Relaxed point defects in Mg2HgS3 (Cc)

Each is one defect in a periodic cell, named by the atoms that it adds and removes. Nearby atoms may have rearranged, and its site needn't be the most stable one. Unless it was free, the lattice is the bulk crystal's, which may come from another functional.

One S vacancy (Hg8Mg16S23, charge +2), relaxed in r2SCAN+rVV10:
47
Lattice="-5.8555 -6.0667 6.6182 -5.8555 6.0667 6.6182 -8.1506 -6.0667 -6.6188" pbc="T T T"
Mg -9.34 -7.026 -3.355
Mg -9.299 -3.08 -3.338
S -10.386 -5.048 -2.41
S -7.029 -2.888 -2.423
Mg -10.175 -8.657 -0.181
Hg -10.203 -1.519 -0.214
Mg -10.548 -5.078 0.022
Mg -13.967 -3.02 -0.04
Mg -6.944 -2.988 0.043
Hg -3.561 -1.089 0.023
S -8.207 -4.964 0.711
S -11.6 -7.103 0.879
S -4.683 -3.181 0.867
S -11.714 -3.126 0.905
S -1.081 -1.056 0.855
S -8.052 -0.976 0.888
Hg -8.172 -4.998 3.249
Mg -11.605 -7.064 3.311
Hg -15.041 -4.993 3.299
Mg -11.591 -3.048 3.346
Mg -4.635 -3.031 3.296
Mg -8.17 -0.996 3.328
Hg -4.636 1.079 3.308
Mg -8.137 3.03 3.336
Hg -11.723 1.009 3.923
S -16.334 -7.119 4.008
S -5.842 -1.067 4.009
S -9.311 -7.131 4.074
S -5.715 -5.045 4.131
S -16.352 -2.942 4.125
S -12.901 -1.136 4.103
S -12.683 -5.061 4.176
S -9.332 -2.922 4.197
S -9.247 1.02 4.189
S -5.86 3.143 4.166
Mg -6.439 -5.108 6.365
Hg -5.853 -1.027 6.524
Mg -12.779 -5.073 6.59
Mg -9.333 -2.968 6.634
Mg -9.274 0.996 6.643
Hg -12.824 -1.056 6.738
S -10.488 -4.968 7.372
S -6.978 1.081 7.379
S -14.02 -3.193 7.515
S -7.03 -3.109 7.475
S -10.414 -0.981 7.493
Mg -10.526 -1.01 9.92

One S vacancy (Hg8Mg16S23, charge -2), relaxed in r2SCAN+rVV10:
47
Lattice="-5.8555 -6.0667 6.6182 -5.8555 6.0667 6.6182 -8.1506 -6.0667 -6.6188" pbc="T T T"
Mg -9.189 -3.138 -3.292
Mg -9.237 -7.166 -3.245
S -10.363 -5.14 -2.441
S -7.004 -2.905 -2.343
Mg -13.825 -11.377 0.015
Mg -10.443 -5.065 0.007
Mg -13.909 -3.085 0.045
Hg -3.534 -1.092 0.032
Hg -14.025 -7.126 0.084
Mg -7.087 -2.894 0.058
Hg -11.409 -0.511 0.057
S -8.12 -5.016 0.752
S -11.571 -7.032 0.903
S -11.669 -3.232 0.884
S -4.747 -3.162 0.927
S -8.275 -0.935 0.866
Hg -11.327 1.686 2.307
Hg -8.169 -5.017 3.299
Mg -11.639 -3 3.281
Mg -8.191 -0.948 3.275
Mg -8.127 2.978 3.316
Mg -11.7 -7.079 3.36
Mg -4.606 -3.086 3.367
Hg -4.655 1.015 3.391
Hg -15.141 -5.189 3.45
S -12.731 -0.905 3.841
S -16.339 -7.299 3.994
S -9.345 -7.168 4.08
S -5.861 -1.135 4.1
S -5.727 -5.099 4.183
S -12.701 -5.008 4.231
S -9.339 -2.93 4.207
S -9.215 1.024 4.208
S -5.843 3.138 4.206
S -16.349 -3.015 4.327
Hg -12.714 -0.992 6.323
Mg -9.217 -3.069 6.642
Mg -9.359 0.998 6.596
Mg -12.882 -5.105 6.674
Mg -16.262 -2.988 6.8
S -10.525 -4.986 7.414
S -7.058 1.07 7.447
S -6.891 -3.318 7.468
S -13.92 -3.033 7.469
S -10.37 -1.062 7.458
S -6.973 4.941 7.533
Mg -10.465 -1.028 9.896

One interstitial S atom (Hg8Mg16S25, charge -2), loosely relaxed in r2SCAN+rVV10:
49
Lattice="-5.8555 -6.0667 6.6182 -5.8555 6.0667 6.6182 -8.1506 -6.0667 -6.6188" pbc="T T T"
Mg -9.256 -7.001 -3.332
S -10.289 -4.964 -2.537
S -6.933 -2.773 -1.96
Hg -10.198 -1.332 -0.294
Mg -10.537 -5.073 -0.107
Mg -13.975 -2.943 -0.027
Hg -3.539 -0.995 0.038
Mg -10.855 -9.399 0.07
Hg -14.068 -7.138 0.112
Mg -6.943 -3.016 0.37
S -11.591 -7.05 0.81
S -8.285 -4.997 0.774
S -11.701 -3.145 0.829
S -1.094 -0.965 0.844
S -4.615 -3.099 1.037
S -8.093 -0.985 1.055
S -12.568 -10.166 1.736
Mg -14.586 -9.357 2.959
Mg -11.735 -7.144 3.287
Hg -8.44 -4.918 3.342
Mg -11.755 -3.016 3.269
Hg -15.254 -5.053 3.438
Hg -4.591 1.18 3.366
Mg -4.607 -3.036 3.471
Mg -8.136 -0.953 3.47
S -15.976 -7.484 3.672
Hg -11.533 1.107 3.81
S -6.051 -4.923 4.019
S -9.421 -7.16 4.086
S -5.79 -0.986 4.095
S -12.736 -5.051 4.179
S -16.288 -2.823 4.211
S -9.541 -2.784 4.2
S -12.864 -1.081 4.229
S -5.801 3.305 4.162
S -9.102 1.083 4.374
S -17.562 -5.546 5.673
Mg -5.794 -5.056 6.524
Mg -12.934 -5.097 6.606
Mg -9.552 -2.894 6.642
Hg -12.984 -1.159 6.825
Mg -9.321 1.013 6.794
S -7.262 -3.152 7.188
S -10.641 -4.934 7.395
S -6.991 1.16 7.416
S -14.276 -3.265 7.54
S -10.535 -0.918 7.665
Mg -13.956 -2.987 9.953
Mg -10.261 -0.737 10.227

One interstitial S atom (Hg8Mg16S25, charge -1, atomic moments summing to 0.7 μB), loosely relaxed in r2SCAN+rVV10:
49
Lattice="-5.8555 -6.0667 6.6182 -5.8555 6.0667 6.6182 -8.1506 -6.0667 -6.6188" pbc="T T T"
Mg -9.278 -7.02 -3.334
S -10.307 -4.977 -2.534
S -6.949 -2.82 -2.161
Hg -10.206 -1.431 -0.177
Mg -10.521 -5.077 -0.103
Mg -13.999 -2.954 0.004
Hg -3.542 -0.983 0.041
Mg -10.739 -9.281 0.072
Hg -14.019 -7.069 0.078
Mg -6.939 -3.013 0.208
S -8.257 -4.971 0.745
S -11.573 -7.04 0.833
S -1.101 -0.956 0.848
S -11.726 -3.192 0.862
S -4.645 -3.096 0.962
S -8.039 -1.003 1.004
S -12.45 -10.292 1.655
Mg -14.736 -9.313 2.982
Mg -11.693 -7.07 3.294
Hg -8.36 -4.923 3.306
Mg -11.731 -3.043 3.299
Hg -4.602 1.198 3.341
Mg -4.631 -2.978 3.391
Mg -8.129 -0.963 3.426
Mg -8.13 3.072 3.358
Hg -15.28 -5.038 3.458
S -16.115 -7.413 3.804
Hg -11.545 0.956 3.812
S -5.958 -4.921 4.035
S -9.393 -7.125 4.087
S -5.798 -0.965 4.088
S -12.771 -5.052 4.189
S -16.338 -2.836 4.199
S -9.495 -2.811 4.184
S -12.897 -1.137 4.246
S -5.838 3.276 4.195
S -9.122 1.057 4.353
S -17.493 -5.49 6.011
Mg -5.896 -5.033 6.503
Mg -12.917 -5.072 6.611
Mg -9.523 -2.89 6.626
Mg -9.324 1.009 6.775
Hg -12.968 -1.142 6.86
S -7.226 -3.087 7.232
S -10.621 -4.916 7.386
S -7.012 1.154 7.451
S -14.235 -3.244 7.558
S -10.528 -0.927 7.643
Mg -10.363 -0.801 10.176

One interstitial Hg atom (Hg9Mg16S24, charge +2), loosely relaxed in r2SCAN+rVV10:
49
Lattice="-5.8555 -6.0667 6.6182 -5.8555 6.0667 6.6182 -8.1506 -6.0667 -6.6188" pbc="T T T"
Mg -9.47 -7.061 -3.3
Mg -9.332 -3.049 -3.286
S -10.444 -5.037 -2.434
S -7.063 -2.886 -2.401
Mg -10.636 -9.181 -0.035
Hg -13.976 -7.135 0.01
Mg -10.656 -5.014 -0.041
Mg -6.91 -2.995 0.011
Hg -10.371 -1.138 -0.035
Hg -3.556 -1.048 0.083
S -11.757 -3.087 0.814
S -11.526 -7.104 0.875
Hg -8.228 -7.078 0.916
S -8.384 -4.744 0.949
S -4.686 -3.184 0.903
S -8.037 -1.016 0.908
S -1.142 -1.026 0.902
Hg -11.698 1.304 3.127
Mg -11.696 -3.117 3.204
Mg -11.716 -7.036 3.309
Mg -4.69 -3.051 3.331
Mg -8.203 -0.987 3.339
Hg -15.216 -5.033 3.353
Hg -4.721 1.036 3.366
Mg -8.252 2.898 3.493
Hg -8.263 -4.943 3.679
S -12.904 -1.052 3.823
S -16.424 -7.159 4.048
S -9.408 -7.177 4.097
S -5.902 -1.097 4.085
S -12.783 -5.038 4.183
S -5.817 -5.035 4.208
S -16.423 -2.949 4.187
S -5.96 3.118 4.185
S -9.497 -2.843 4.276
S -9.394 0.927 4.281
Hg -11.706 -0.999 5.817
Mg -12.787 -5.114 6.588
Mg -5.882 -5.135 6.641
Mg -5.869 3.097 6.617
Mg -9.189 -3.076 6.702
Mg -9.189 1.064 6.705
S -17.566 -5.116 7.301
S -10.532 -4.944 7.413
S -6.918 1.082 7.422
S -6.947 -3.164 7.531
S -14.229 -3.363 7.627
S -10.206 -1.006 7.62
Mg -10.622 -1.003 10.063

S in place of one Mg atom (Hg8Mg15S25, charge +2), loosely relaxed in r2SCAN+rVV10:
48
Lattice="-5.8555 -6.0667 6.6182 -5.8555 6.0667 6.6182 -8.1506 -6.0667 -6.6188" pbc="T T T"
Mg -9.285 -6.999 -3.183
Mg -9.245 -3.076 -3.22
S -10.416 -5.021 -2.402
S -6.983 -2.866 -2.393
Hg -10.309 -1.442 -0.197
Hg -3.717 -0.957 -0.153
Mg -10.605 -9.109 -0.056
Hg -13.895 -6.9 -0.091
Mg -13.945 -2.948 -0.052
Mg -10.466 -5.122 0.029
S -14.017 -11.121 0.126
Mg -6.93 -2.996 0.057
S -8.136 -5 0.698
S -4.615 -3.1 0.812
S -11.584 -7.117 0.879
S -11.716 -3.182 0.88
S -8.094 -0.994 0.873
S -1.031 -0.802 0.916
Mg -4.594 -2.991 3.234
Mg -11.612 -7.04 3.305
Hg -7.982 -4.984 3.264
Hg -15.078 -4.946 3.34
Mg -11.572 -3.088 3.321
Mg -8.211 -0.997 3.309
Mg -8.175 3.001 3.297
Hg -4.693 1.072 3.382
Hg -11.774 1.001 3.808
S -5.59 -5.053 3.94
S -16.316 -7.123 3.978
S -9.285 -7.097 3.992
S -5.883 -1.089 4.033
S -9.305 -2.979 4.146
S -12.849 -1.186 4.124
S -12.705 -5.06 4.189
S -16.359 -2.899 4.152
S -9.279 1.011 4.165
S -5.894 3.177 4.155
Mg -12.863 -5.051 6.61
Mg -9.287 -3.085 6.553
Mg -9.335 0.974 6.604
Hg -12.874 -1.165 6.752
S -17.979 -5.068 7.446
S -10.559 -4.939 7.427
S -10.379 -1.085 7.399
S -7.033 1.166 7.385
S -14.202 -3.221 7.481
S -6.932 -3.188 7.539
Mg -10.483 -1.05 9.819

S in place of one Mg atom (Hg8Mg15S25, charge -2), relaxed in r2SCAN+rVV10:
48
Lattice="-5.8555 -6.0667 6.6182 -5.8555 6.0667 6.6182 -8.1506 -6.0667 -6.6188" pbc="T T T"
Mg -9.27 -7.087 -3.429
S -10.331 -5.057 -2.526
S -6.943 -2.905 -2.385
Hg -13.582 -7.153 -0.081
Mg -10.412 -4.966 -0.094
Mg -6.858 -3.044 0.026
Hg -3.244 -1.298 0.059
Hg -10.547 -0.89 0.112
S -14.351 -9.437 0.834
S -8.182 -4.901 0.812
S -11.703 -3.134 0.795
S -11.237 -7.017 0.89
S -4.589 -3.321 0.858
S -8.073 -1.122 0.921
Mg -15.059 -9.105 3.202
Hg -15.223 -5.108 3.227
Mg -11.68 -3.096 3.211
Hg -4.6 1.039 3.196
Mg -11.582 -7.075 3.307
Mg -4.6 -3.189 3.308
Hg -11.608 1.076 3.26
Mg -8.112 2.912 3.296
Hg -7.884 -5.164 3.45
Mg -8.127 -1.11 3.358
S -5.775 -1.153 4.003
S -12.833 -1.109 4.037
S -9.288 -7.246 4.069
S -12.753 -5.092 4.133
S -9.401 -3.066 4.051
S -16.308 -2.947 4.149
S -5.826 3.071 4.13
S -16.302 -7.195 4.188
S -5.581 -5.152 4.247
S -9.189 0.908 4.212
Mg -9.835 -3.157 6.417
Mg -12.911 -5.231 6.564
Mg -16.287 -3.083 6.603
Hg -13.14 -1.012 6.585
Mg -5.84 3.095 6.594
Mg -9.255 0.73 6.653
S -10.614 -5.256 7.278
S -6.893 0.994 7.297
S -17.596 -4.918 7.399
S -10.721 -1.063 7.44
S -6.807 5.117 7.431
S -14.021 -3.263 7.466
S -8.061 -2.369 7.704
Mg -10.453 -1.048 9.886

S in place of one Mg atom (Hg8Mg15S25, charge +3, atomic moments summing to 0.7 μB), relaxed in r2SCAN+rVV10:
48
Lattice="-5.8555 -6.0667 6.6182 -5.8555 6.0667 6.6182 -8.1506 -6.0667 -6.6188" pbc="T T T"
Mg -9.279 -6.988 -3.172
Mg -9.225 -3.118 -3.243
S -10.421 -5.024 -2.395
S -6.997 -2.872 -2.373
Hg -13.797 -6.633 -0.156
Hg -10.286 -1.458 -0.237
Hg -3.949 -1 -0.152
Mg -10.589 -9.091 -0.062
Mg -13.91 -2.911 -0.058
Mg -10.432 -5.122 0.043
Mg -6.959 -3.025 0.074
S -13.946 -11.137 0.17
S -8.098 -5.065 0.717
S -11.588 -7.106 0.874
S -11.693 -3.182 0.869
S -4.656 -3.168 0.873
S -8.091 -1.002 0.862
S -0.971 -0.69 0.858
Hg -8.183 -5.011 3.24
Mg -11.652 -7.05 3.297
Mg -11.589 -3.079 3.308
Mg -4.592 -2.945 3.286
Mg -8.229 -0.988 3.289
Mg -8.178 2.99 3.3
Hg -15.05 -4.958 3.376
Hg -4.693 1.093 3.403
Hg -11.763 1.014 3.794
S -16.294 -7.146 3.931
S -5.717 -5.041 3.929
S -9.334 -7.144 4.037
S -5.908 -1.065 4.041
S -16.352 -2.901 4.143
S -12.848 -1.177 4.121
S -12.689 -5.055 4.2
S -9.326 -2.958 4.153
S -9.278 1.009 4.165
S -5.903 3.19 4.162
Mg -9.28 -3.123 6.541
Mg -12.883 -5.042 6.619
Mg -9.324 0.962 6.59
Hg -12.798 -1.234 6.722
S -10.57 -4.937 7.447
S -6.808 -3.347 7.442
S -10.33 -1.101 7.428
S -7.047 1.255 7.411
S -17.892 -5.071 7.471
S -14.202 -3.21 7.491
Mg -10.469 -1.068 9.842

S in place of one Mg atom (Hg8Mg15S25, charge -1, atomic moments summing to 0.7 μB), loosely relaxed in r2SCAN+rVV10:
48
Lattice="-5.8555 -6.0667 6.6182 -5.8555 6.0667 6.6182 -8.1506 -6.0667 -6.6188" pbc="T T T"
Mg -9.268 -7.082 -3.375
Mg -9.159 -3.198 -3.393
S -10.392 -5.105 -2.461
S -6.93 -2.974 -2.426
Mg -10.475 -5.119 -0.025
Mg -6.955 -3.068 -0.001
Mg -13.956 -2.894 -0.046
Hg -3.34 -1.187 -0.011
Hg -10.48 -1.074 0.078
S -11.596 -7.131 0.839
S -8.208 -4.978 0.807
S -11.71 -3.21 0.831
S -1.029 -0.944 0.844
S -14.355 -10.209 0.914
S -4.688 -3.17 0.863
S -8.024 -1.066 0.876
Hg -11.587 1.018 3.22
Hg -4.628 1.046 3.193
Mg -11.65 -7.091 3.29
Mg -4.605 -3.162 3.315
Mg -11.673 -3.113 3.26
Mg -8.144 -1.079 3.304
Mg -8.13 2.951 3.28
Hg -7.88 -5.155 3.466
Hg -15.272 -5.145 3.463
S -9.336 -7.207 4.021
S -9.365 -3.047 4.042
S -12.819 -1.118 4.046
S -5.803 -1.135 4.006
S -16.309 -7.328 4.115
S -5.844 3.098 4.127
S -12.763 -5.105 4.154
S -5.567 -5.139 4.233
S -16.332 -2.935 4.17
S -9.172 0.941 4.194
Mg -9.537 -3.017 6.436
Hg -5.755 -0.611 6.46
Mg -12.84 -5.132 6.588
Mg -16.346 -3.099 6.608
Hg -12.965 -1.025 6.61
Mg -9.354 0.964 6.612
S -17.521 -5.054 7.347
S -10.511 -5.055 7.279
S -10.495 -1.029 7.434
S -14.046 -3.197 7.457
S -7.435 -2.447 7.524
S -7.07 1.254 7.452
Mg -10.46 -1.035 9.883

S in place of one Hg atom (Hg7Mg16S25, charge +2), loosely relaxed in r2SCAN+rVV10:
48
Lattice="-5.8555 -6.0667 6.6182 -5.8555 6.0667 6.6182 -8.1506 -6.0667 -6.6188" pbc="T T T"
Mg -9.373 -6.999 -3.296
Mg -9.279 -3.085 -3.243
S -6.993 -2.925 -2.466
S -10.437 -5.013 -2.411
S -10.567 -0.994 -0.176
Hg -13.915 -7.199 -0.074
Mg -10.496 -5.102 0.005
Mg -6.958 -2.988 -0.006
Hg -3.522 -1.074 0.015
S -11.518 -7.178 0.83
S -8.186 -4.946 0.755
S -4.691 -3.174 0.841
S -11.76 -3.099 0.81
S -8.013 -0.932 0.8
S -1.095 -1.058 0.904
Hg -14.934 -4.647 3.216
Mg -8.157 -0.961 3.249
Mg -11.608 -7.096 3.255
Hg -8.231 -4.98 3.324
Mg -11.585 -3.005 3.292
Mg -4.688 -3.041 3.261
Hg -4.682 1.083 3.273
Hg -11.687 0.933 3.81
S -5.855 -1.057 4.018
S -9.334 -7.142 4.069
S -12.656 -5.058 4.118
S -12.93 -1.163 4.128
S -5.789 -5.001 4.189
S -16.423 -2.908 4.164
S -9.344 -2.856 4.179
S -9.229 1.024 4.188
S -5.889 3.144 4.174
S -16.402 -7.031 4.35
Mg -5.962 -5.155 6.576
Mg -12.725 -5.027 6.566
Mg -16.224 -3.06 6.558
Mg -9.242 -2.987 6.619
Mg -9.317 0.971 6.64
Mg -5.916 3.023 6.588
Hg -12.845 -1.036 6.763
S -17.378 -5.405 7.192
S -10.449 -4.952 7.355
S -6.996 0.987 7.385
S -14.013 -3.187 7.479
S -10.379 -1.025 7.549
S -6.969 -3.158 7.557
Mg -14.009 -3.034 9.913
Mg -10.662 -0.951 9.95

S in place of one Hg atom (Hg7Mg16S25, charge +1, atomic moments summing to 0.6 μB), relaxed in r2SCAN+rVV10:
48
Lattice="-5.8555 -6.0667 6.6182 -5.8555 6.0667 6.6182 -8.1506 -6.0667 -6.6188" pbc="T T T"
Mg -9.34 -6.962 -3.332
Mg -9.32 -3.008 -3.217
S -10.413 -4.993 -2.398
S -7.013 -2.92 -2.444
S -10.691 -0.779 -0.384
Hg -13.892 -7.181 -0.022
Mg -10.502 -5.105 0.037
Mg -13.945 -3.051 0.015
Mg -6.959 -2.996 0.033
Hg -3.486 -1.085 0.031
S -8.164 -4.995 0.738
S -4.668 -3.188 0.843
S -11.496 -7.202 0.858
S -11.731 -3.235 0.925
S -8.01 -1.027 0.888
Hg -14.929 -4.702 3.208
Mg -11.617 -7.088 3.282
Hg -8.256 -4.977 3.293
Mg -11.591 -3.07 3.317
Mg -4.66 -3.038 3.268
Mg -8.152 -1.008 3.277
Hg -4.676 1.068 3.317
Mg -8.145 3.018 3.313
Hg -11.693 0.963 3.783
S -9.336 -7.156 4.076
S -16.451 -6.888 4.124
S -16.379 -2.862 4.122
S -12.904 -1.157 4.096
S -5.844 -1.076 4.067
S -12.679 -5.09 4.209
S -5.816 -4.992 4.153
S -9.352 -2.889 4.231
S -9.233 1.006 4.183
S -5.878 3.148 4.196
Mg -16.202 -3.047 6.525
Mg -5.949 -5.11 6.555
Mg -9.307 0.958 6.632
Mg -12.764 -5.145 6.658
Mg -9.259 -3.015 6.656
Hg -12.865 -1.09 6.716
S -17.455 -5.194 7.063
S -10.457 -4.983 7.388
S -6.994 1.01 7.358
S -14.003 -3.221 7.496
S -10.403 -1.034 7.508
S -6.908 5.022 7.488
S -6.986 -3.144 7.58
Mg -10.689 -0.947 9.905

Mg in place of one S atom (Hg8Mg17S23, charge +2), relaxed in r2SCAN+rVV10:
48
Lattice="-5.8555 -6.0667 6.6182 -5.8555 6.0667 6.6182 -8.1506 -6.0667 -6.6188" pbc="T T T"
Mg -9.35 -7.059 -3.183
Mg -9.245 -2.986 -3.18
S -6.846 -3.103 -2.634
S -10.362 -5.01 -2.398
Mg -6.939 -3.056 -0.16
Mg -10.323 -8.856 -0.084
Hg -3.844 -1.084 -0.149
Mg -10.551 -4.977 0.016
Hg -10.399 -0.185 0.314
S -8.211 -4.942 0.697
S -11.563 -7.05 0.843
S -7.996 -1.046 0.815
S -4.705 -3.175 0.856
S -11.777 -3.075 0.954
Mg -12.718 -0.964 1.584
Hg -11.309 1.131 2.748
Hg -8.132 -4.918 3.224
Mg -11.594 -7.119 3.27
Hg -15.09 -5.148 3.319
Mg -4.604 -3.048 3.303
Mg -8.091 -1.006 3.254
Mg -8.046 3.009 3.298
Mg -11.613 -3.173 3.431
Hg -4.609 1.051 3.362
S -9.249 -7.124 4.004
S -12.789 -1.058 4.015
S -5.795 -1.089 4.041
S -9.152 1.016 4.136
S -12.691 -5.17 4.216
S -5.718 -5.03 4.2
S -16.337 -3.007 4.172
S -9.318 -2.894 4.214
S -5.802 3.151 4.18
S -16.313 -7.095 4.412
Mg -6.655 -5.037 6.366
Mg -12.729 -5.115 6.637
Hg -5.822 -1.078 6.56
Mg -9.374 0.974 6.562
Mg -5.884 2.862 6.573
Mg -9.34 -2.88 6.657
Hg -12.856 -1.012 6.785
S -10.418 -4.94 7.396
S -7.095 0.98 7.409
S -14.007 -3.192 7.458
S -6.875 5.005 7.531
S -7.083 -3.059 7.593
S -10.456 -0.956 7.577
Mg -10.409 -0.973 10.043

Mg in place of one S atom (Hg8Mg17S23, charge +4), relaxed in r2SCAN+rVV10:
48
Lattice="-5.8555 -6.0667 6.6182 -5.8555 6.0667 6.6182 -8.1506 -6.0667 -6.6188" pbc="T T T"
Mg -9.476 -7.04 -3.305
S -10.363 -4.991 -2.419
S -7.009 -2.718 -2.415
Hg -9.692 -1.138 -0.571
Mg -10.175 -8.556 -0.129
Hg -13.937 -7.345 -0.076
Mg -10.611 -4.928 -0.019
Mg -6.911 -2.946 0.036
Hg -3.929 -1.263 -0.027
S -8.235 -4.9 0.594
S -11.628 -2.805 0.83
S -11.562 -6.954 0.918
S -4.707 -3.301 0.977
S -7.894 -0.896 0.964
Mg -12.823 -0.823 1.476
Hg -7.966 -4.71 3.037
Mg -15.105 -9.157 3.18
Hg -14.97 -4.895 3.193
Mg -11.483 -6.918 3.347
Hg -4.595 1.049 3.286
Mg -4.639 -3.068 3.433
Mg -11.518 -3.026 3.355
Mg -8.138 -0.928 3.412
S -16.316 -7.103 3.824
S -12.847 -0.961 3.882
S -5.804 -1.052 4.022
Hg -11.636 1.252 3.995
S -5.823 3.117 4.101
S -9.148 -6.923 4.168
S -12.661 -4.97 4.208
S -16.339 -2.984 4.198
S -9.278 -2.88 4.244
S -9.201 1.115 4.207
S -5.738 -5.071 4.251
Mg -7.359 -5.355 6.016
Mg -5.802 2.872 6.478
Mg -12.636 -4.95 6.626
Mg -9.19 1.004 6.647
Mg -9.231 -2.853 6.698
Hg -12.823 -0.991 6.966
S -10.299 -4.962 7.334
S -6.892 0.93 7.327
S -6.933 -3.355 7.397
S -13.991 -3.127 7.526
S -10.405 -0.925 7.497
S -6.933 4.877 7.472
Mg -10.558 -0.978 9.94
Mg -13.973 -2.925 9.984

Mg in place of one S atom (Hg8Mg17S23, charge -2), relaxed in r2SCAN+rVV10:
48
Lattice="-5.8555 -6.0667 6.6182 -5.8555 6.0667 6.6182 -8.1506 -6.0667 -6.6188" pbc="T T T"
Hg -5.925 -4.185 -4.419
Mg -9.312 -7.116 -3.388
Mg -9.354 -3.071 -3.343
S -10.371 -5.107 -2.488
S -7.13 -2.851 -2.413
Mg -10.349 -8.941 -0.108
Mg -10.508 -5.112 -0.071
Mg -13.947 -3.081 0.041
Mg -7.083 -3.018 -0.015
Hg -11.948 -0.644 0.025
Hg -3.709 -1.107 0.127
Hg -14.078 -6.916 0.313
S -8.195 -5.071 0.696
S -4.79 -3.282 0.799
S -11.646 -3.239 0.843
S -1.253 -1.107 0.794
S -11.554 -7.076 0.918
S -7.774 -0.955 1.083
Mg -9.443 0.781 1.403
Hg -8.327 -5.123 3.26
Mg -11.696 -3.059 3.258
Mg -4.58 -3.102 3.255
Mg -11.76 -6.986 3.361
Mg -8.083 3.028 3.397
S -16.387 -7.145 3.54
Mg -7.948 -1.119 3.483
Hg -4.717 0.976 3.457
S -12.788 -0.923 3.689
S -5.838 -5.078 4
S -9.192 0.921 3.975
S -9.437 -7.232 4.117
S -16.378 -2.903 4.12
S -12.755 -4.992 4.196
S -9.37 -2.964 4.174
S -5.817 3.16 4.196
S -5.706 -1.192 4.262
Hg -15.55 -5.453 5.285
Hg -12.656 -0.816 6.125
Mg -6.021 -5.257 6.401
Mg -9.295 0.96 6.452
Mg -12.668 -4.994 6.563
Mg -9.191 -3.025 6.613
S -10.445 -1.043 7.316
S -6.883 -3.245 7.415
S -10.436 -4.914 7.474
S -7.142 1.186 7.453
S -13.947 -3.085 7.573
Mg -10.532 -1.003 9.788

Mg in place of one S atom (Hg8Mg17S23, charge +1, atomic moments summing to 0.6 μB), relaxed in r2SCAN+rVV10:
48
Lattice="-5.8555 -6.0667 6.6182 -5.8555 6.0667 6.6182 -8.1506 -6.0667 -6.6188" pbc="T T T"
Mg -9.216 -3.071 -3.234
Mg -9.306 -7.127 -3.128
S -6.927 -2.985 -2.472
S -10.364 -5.066 -2.398
Mg -6.934 -3.015 -0.055
Hg -3.815 -1.087 -0.122
Hg -13.921 -7.096 -0.012
Mg -10.532 -4.998 0.024
Hg -10.427 -0.41 0.048
S -8.199 -4.944 0.715
S -11.535 -7.054 0.884
S -4.665 -3.175 0.907
S -7.984 -1.02 0.864
S -11.775 -3.122 0.984
Mg -12.58 -0.869 1.589
Hg -11.316 1.528 2.451
Hg -8.166 -4.938 3.236
Mg -11.648 -7.093 3.319
Hg -15.1 -5.095 3.328
Mg -8.141 -0.958 3.285
Mg -8.071 2.978 3.313
Mg -4.591 -3.046 3.351
Hg -4.618 1.027 3.38
Mg -11.623 -3.143 3.453
S -9.274 -7.139 4.023
S -12.763 -1.03 3.998
S -16.315 -7.181 4.117
S -5.828 -1.102 4.068
S -9.236 1.03 4.13
S -12.712 -5.122 4.249
S -5.722 -5.059 4.156
S -9.318 -2.9 4.218
S -5.814 3.141 4.181
S -16.356 -3.026 4.3
Mg -6.546 -5.065 6.361
Mg -9.369 0.979 6.537
Mg -5.853 2.897 6.587
Mg -12.754 -5.091 6.671
Mg -16.32 -3.03 6.736
Mg -9.312 -2.901 6.655
Hg -12.873 -1.015 6.686
S -10.423 -4.939 7.41
S -7.087 1.017 7.398
S -14.006 -3.155 7.473
S -7.04 -3.086 7.54
S -10.465 -0.968 7.51
S -6.8 5.016 7.57
Mg -10.448 -1.004 9.952

Hg in place of one S atom (Hg9Mg16S23, charge +4), loosely relaxed in r2SCAN+rVV10:
48
Lattice="-5.8555 -6.0667 6.6182 -5.8555 6.0667 6.6182 -8.1506 -6.0667 -6.6188" pbc="T T T"
Mg -9.429 -7.024 -3.287
S -10.39 -5.01 -2.439
S -7.059 -2.788 -2.386
Hg -9.971 -1.375 -0.367
Hg -3.927 -1.064 -0.177
Mg -10.247 -8.687 -0.146
Mg -10.51 -5.091 -0.04
Mg -6.913 -2.962 0.074
S -8.197 -4.931 0.666
S -11.598 -7.043 0.866
S -4.643 -3.167 0.873
S -11.644 -3.055 0.895
S -8 -0.96 0.959
Hg -12.758 -0.853 1.611
Mg -15.144 -9.142 3.244
Hg -8.114 -4.926 3.185
Mg -11.592 -7.017 3.28
Hg -15.008 -4.965 3.291
Mg -4.609 -3.024 3.311
Hg -4.648 1.039 3.324
Mg -8.122 3.014 3.336
Mg -8.154 -1.031 3.382
Mg -11.54 -3.109 3.45
S -16.332 -7.112 3.941
S -9.269 -7.098 4.004
S -5.827 -1.078 4.007
Hg -11.573 1.286 4.018
S -5.7 -5.043 4.1
S -16.336 -2.962 4.15
S -12.815 -1.012 4.096
S -5.843 3.135 4.114
S -12.685 -5.066 4.222
S -9.297 -2.95 4.247
S -9.176 1.007 4.224
Mg -6.729 -5.1 6.193
Hg -5.837 -1.097 6.508
Mg -5.82 2.898 6.48
Mg -12.757 -5.042 6.631
Mg -9.311 -2.923 6.677
Mg -9.23 1.011 6.67
Hg -12.839 -1.034 7.08
S -10.454 -4.939 7.389
S -6.946 1.017 7.396
S -6.968 4.972 7.415
S -14.045 -3.178 7.504
S -7.006 -3.145 7.463
S -10.406 -0.947 7.497
Mg -10.521 -1.006 9.925
